Relaxed structures: BiCd on amorphous SiO2

The learned potential PET-MAD made the oxide and the electrode by melting and quenching. DFT then relaxed the atoms toward forces of 0.1 eV/Å.

A periodic stack of oxide and electrode (Bi22Cd21O68Si34), relaxed in r2SCAN:
145
Lattice="10.5 0 0 0 10.5 0 0 0 27.2785" pbc="T T T"
O 6.846 7.246 0.072
O 5.339 5.061 0.346
Si 3.513 8.197 0.468
Si 5.181 3.509 0.769
O 6.691 2.929 0.9
O 9.365 3.662 0.857
Si 0.248 4.531 0.976
Si 5.876 6.416 1.05
O 7.184 9.702 1.116
O 1.562 3.641 1.309
O 4.602 7.368 1.336
O 2.787 9.228 1.466
Si 8.139 2.93 1.648
O 8.558 1.386 1.86
O 2.514 1.321 1.954
O 4.197 3.42 2.064
Si 2.654 2.901 2.243
O 0.008 5.592 2.176
Si 7.964 10.451 2.314
O 6.747 6.012 2.359
Si 2.54 10.339 2.596
O 9.158 9.462 2.744
O 7.861 3.682 3.064
O 1.149 9.996 3.315
O 6.959 0.211 3.553
Si 7.399 5.151 3.572
Si 10.317 6.058 3.711
O 3.696 10.353 3.732
O 2.333 3.238 3.79
O 0.176 7.615 3.836
Si 10.356 9.178 3.783
O 8.755 5.846 4.146
O 4.814 7.302 4.312
O 0.898 5.293 4.648
O 6.213 5.01 4.691
O 0.042 1.701 4.809
Si 2.126 4.306 4.986
Si 6.728 0.158 5.152
Si 4.931 5.888 5.162
Si 3.845 0.154 5.315
O 3.545 5.066 5.251
O 9.895 9.676 5.261
O 5.306 0.884 5.506
O 6.541 9.079 5.572
Si 5.184 8.189 5.666
Si 9.637 0.69 5.782
O 8.022 0.86 5.879
O 2.563 0.956 5.871
Si 1.2 1.838 6.01
O 3.978 9.2 6.06
O 1.676 3.368 6.248
O 5.303 6.777 6.542
O 0.116 1.116 7.065
Cd 6.489 5.478 8.64
Bi 9.307 4.708 8.796
Bi 2.562 6.441 8.905
Bi 1.156 9.189 8.855
Bi 4.885 3.051 8.991
Bi 3.966 10.39 9.573
Bi 7.364 9.663 9.741
Cd 5.113 7.509 9.983
Bi 7.663 2.347 10.057
Cd 8.181 6.904 10.489
Cd 2.995 4.186 10.932
Cd 0.376 5.583 11.079
Cd 9.94 9.33 11.223
Cd 2.379 8.336 11.443
Cd 6.007 4.919 11.543
Cd 5.614 9.594 12.247
Cd 3.314 0.762 12.401
Bi 0.725 3.223 13.045
Bi 7.93 3.02 13.228
Bi 4.226 6.899 13.395
Bi 0.712 0.062 13.59
Bi 4.332 3.358 13.551
Bi 7.932 6.664 13.55
Bi 0.604 7.118 13.588
Bi 8.05 10.191 13.903
Cd 5.294 0.74 14.563
Cd 3.1 9.379 14.835
Cd 2.309 5.007 14.966
Cd 9.741 4.509 15.383
Cd 6.007 8.291 15.363
Cd 6.287 4.811 15.459
Cd 7.264 1.891 16.45
Bi 9.13 9.366 16.92
Cd 1.184 0.095 16.98
Cd 2.437 2.774 17.316
Bi 4.329 0.424 17.404
Cd 9.245 6.54 17.559
Cd 2.917 8.2 17.609
Bi 9.841 2.762 17.68
Bi 1.558 5.584 17.678
Bi 7.086 4.8 18.218
Bi 5.829 7.79 18.165
Bi 7.318 0.17 18.833
O 10.473 7.521 20.137
O 0.91 2.108 20.749
O 0.385 4.883 20.98
O 1.592 9.873 21.026
Si 0.538 8.617 21.263
Si 10.37 6.366 21.358
Si 0.29 3.376 21.601
Si 1.532 0.903 21.686
O 9.251 3.031 21.869
O 9.691 9.286 21.868
O 8.886 6.245 22.02
O 2.884 1.617 22.287
O 0.87 7.335 22.285
O 6.705 2.914 22.534
O 3.72 6.943 22.618
O 6.513 7.364 22.712
O 8.34 0.704 22.842
Si 8.197 2.295 22.826
O 0.52 0.727 22.952
O 1.127 3.423 23.004
O 3.544 4.308 22.999
Si 9.672 10.338 23.086
Si 2.663 2.951 23.247
Si 7.831 6.545 23.218
Si 5.062 7.463 23.433
Si 3.478 5.749 23.759
O 7.229 5.209 23.877
Si 6.822 3.677 24.005
O 4.86 8.953 24.01
O 8.207 2.86 24.382
O 8.567 7.347 24.401
O 9.735 9.672 24.533
O 4.824 6.277 24.578
O 3.024 2.498 24.754
O 2.241 5.749 24.806
O 5.548 3.355 24.907
O 4.926 0.755 25.207
Si 9.574 8.252 25.273
Si 4.469 2.271 25.444
Si 5.144 9.681 25.422
O 0.492 7.538 25.45
O 6.678 9.416 25.848
Si 1.461 6.418 26.072
O 4.186 9.079 26.571
O 8.974 8.565 26.743
O 0.577 5.311 26.871
O 4.352 2.601 27.005
O 2.478 7.137 27.104
Si 7.416 8.737 27.116

A periodic stack of oxide and electrode (Bi22Cd21O68Si34), relaxed in r2SCAN:
145
Lattice="10.5 0 0 0 10.5 0 0 0 28.0453" pbc="T T T"
O 4.827 2.027 0.106
O 7.783 8.905 0.73
Si 9.172 8.068 0.841
Si 6.292 9.407 1.042
O 2.747 0.784 1.084
O 10.144 9.175 1.464
Si 5.382 1.848 1.61
O 6.145 0.423 1.695
O 9.41 6.732 1.765
O 5.817 8.258 2.053
O 6.011 3.272 2.179
O 0.578 0.852 2.274
O 1.546 6.541 2.378
O 3.731 4.898 2.456
Si 2.164 1.191 2.581
O 4.071 2.124 2.665
Si 10.102 10.185 2.705
Si 0.005 6.151 2.835
Si 4.628 3.675 3.028
O 10.462 4.536 2.998
O 8.645 0.287 3.192
Si 2.914 6.143 3.17
O 1.745 2.63 3.303
O 3.95 7.347 3.439
O 2.723 0.064 3.643
Si 5.477 7.87 3.557
Si 0.399 3.295 3.961
O 0.174 9.406 4.003
O 9.524 2.476 4.254
O 10.129 6.737 4.294
O 6.442 6.772 4.31
O 5.694 9.217 4.441
Si 8.557 1.203 4.561
O 4.833 3.942 4.584
O 2.417 5.737 4.632
O 7.007 1.599 4.973
Si 3.003 0.04 5.242
O 4.13 1.237 5.398
O 0.965 3.722 5.434
Si 0.083 9.821 5.562
O 9.307 0.333 5.741
O 1.503 0.065 5.936
Si 1.841 4.988 5.922
Si 6.781 6.622 5.922
Si 9.99 6.888 5.893
Si 5.668 1.466 5.964
Si 5.373 9.221 6.048
O 3.732 9.266 5.996
Si 4.813 4.208 6.191
O 8.395 6.527 6.216
O 10.293 8.428 6.351
O 5.911 5.367 6.484
O 0.696 5.983 6.591
O 3.262 4.546 6.682
O 6.107 7.923 6.666
O 5.947 0.067 6.758
O 5.46 2.839 6.819
Bi 9.297 3.308 8.51
Bi 2.49 0.165 9.219
Cd 9.832 0.751 9.819
Bi 0.35 8.587 10.04
Cd 1.391 2.737 10.095
Bi 0.286 5.463 10.164
Cd 7.075 3.959 10.352
Bi 6.949 0.878 10.58
Bi 6.042 6.776 10.864
Bi 3.383 4.858 11.256
Bi 4.391 9.839 11.444
Cd 8.133 8.713 11.823
Cd 4.817 2.422 12.067
Cd 2.044 1.142 12.34
Bi 9.61 4.459 12.794
Bi 9.466 1.303 12.888
Cd 0.607 8.729 12.942
Cd 6.653 4.804 13.115
Cd 4.776 7.039 13.701
Bi 2.095 5.125 14.022
Cd 9.101 7.147 14.136
Bi 3.162 9.443 14.544
Bi 6.465 2.123 14.568
Bi 6.639 9.328 14.668
Bi 1.379 2.21 15.119
Cd 4.74 4.709 15.298
Cd 10.031 10.018 15.276
Cd 1.127 7.44 15.677
Cd 6.883 6.536 15.888
Cd 4.037 2.108 16.282
Bi 9.704 4.73 16.277
Cd 6.906 3.814 17.002
Cd 4.952 9.956 17.205
Bi 7.97 9.765 17.473
Cd 10.145 1.374 17.682
Cd 9.458 7.308 17.831
Bi 3.072 7.838 17.886
Bi 4.057 4.768 18.218
Cd 2.062 0.037 18.483
Cd 1.831 2.91 18.569
Bi 4.542 1.651 19.21
Bi 8.054 2.568 19.265
Bi 10.205 4.765 19.344
O 9.093 9.295 20.585
O 1.458 8.485 21.169
O 7.031 7.782 21.384
Si 0.023 9.188 21.464
O 0.415 0.252 21.618
O 4.277 8.289 21.638
O 2.698 6.274 21.823
Si 8.211 8.787 21.903
Si 2.712 7.881 22.015
O 5.271 5.861 22.064
Si 5.618 7.458 22.146
O 1.023 2.615 22.523
O 3.302 3.953 22.732
Si 3.82 5.476 22.701
O 9.668 8.393 22.65
Si 0.532 1.136 22.94
O 7.467 9.726 23.029
Si 1.873 3.639 23.447
O 2.485 8.19 23.604
O 5.881 7.838 23.706
O 1.009 4.982 23.792
O 9.699 1.067 23.923
O 1.45 0.374 24.088
O 3.85 6.069 24.224
Si 6.773 9.032 24.349
O 2.172 2.926 24.858
Si 3.042 7.327 24.88
Si 0.155 0.405 25.119
O 9.898 6.655 25.106
O 5.778 9.977 25.217
Si 0.661 5.643 25.254
O 7.907 8.397 25.316
O 10.27 9.434 25.642
O 1.862 6.626 25.743
Si 9.408 8.047 25.813
O 3.865 8.287 25.88
Si 1.3 2.9 26.222
O 0.346 1.56 26.256
O 0.52 4.346 26.273
Si 4.643 9.628 26.348
O 3.577 0.338 26.602
O 2.387 2.681 27.39
O 9.503 7.66 27.375
O 5.402 9.357 27.749
Si 3.348 1.438 27.784
